Relaxed structures: Ge/Si on Si0.5625Ge0.4375(001)

Each layer is strained to the substrate's lattice, and an alloy is one quasirandom cell.

A superlattice of the two layers (Ge12Si12), relaxed in r2SCAN:
24
Lattice="3.9082 0 0 0 3.9082 0 0 0 33.3036" pbc="T T T"
Ge 0 0 0.701
Ge 1.954 0 2.144
Ge 1.954 1.954 3.581
Ge 0 1.954 5.018
Ge 0 0 6.456
Ge 1.954 0 7.894
Ge 1.954 1.954 9.332
Ge 0 1.954 10.77
Ge 0 0 12.208
Ge 1.954 0 13.646
Ge 1.954 1.954 15.083
Ge 0 1.954 16.526
Si 0 0 17.909
Si 1.954 0 19.241
Si 1.954 1.954 20.58
Si 0 1.954 21.918
Si 0 0 23.257
Si 1.954 0 24.596
Si 1.954 1.954 25.934
Si 0 1.954 27.273
Si 0 0 28.612
Si 1.954 0 29.951
Si 1.954 1.954 31.289
Si 0 1.954 32.621
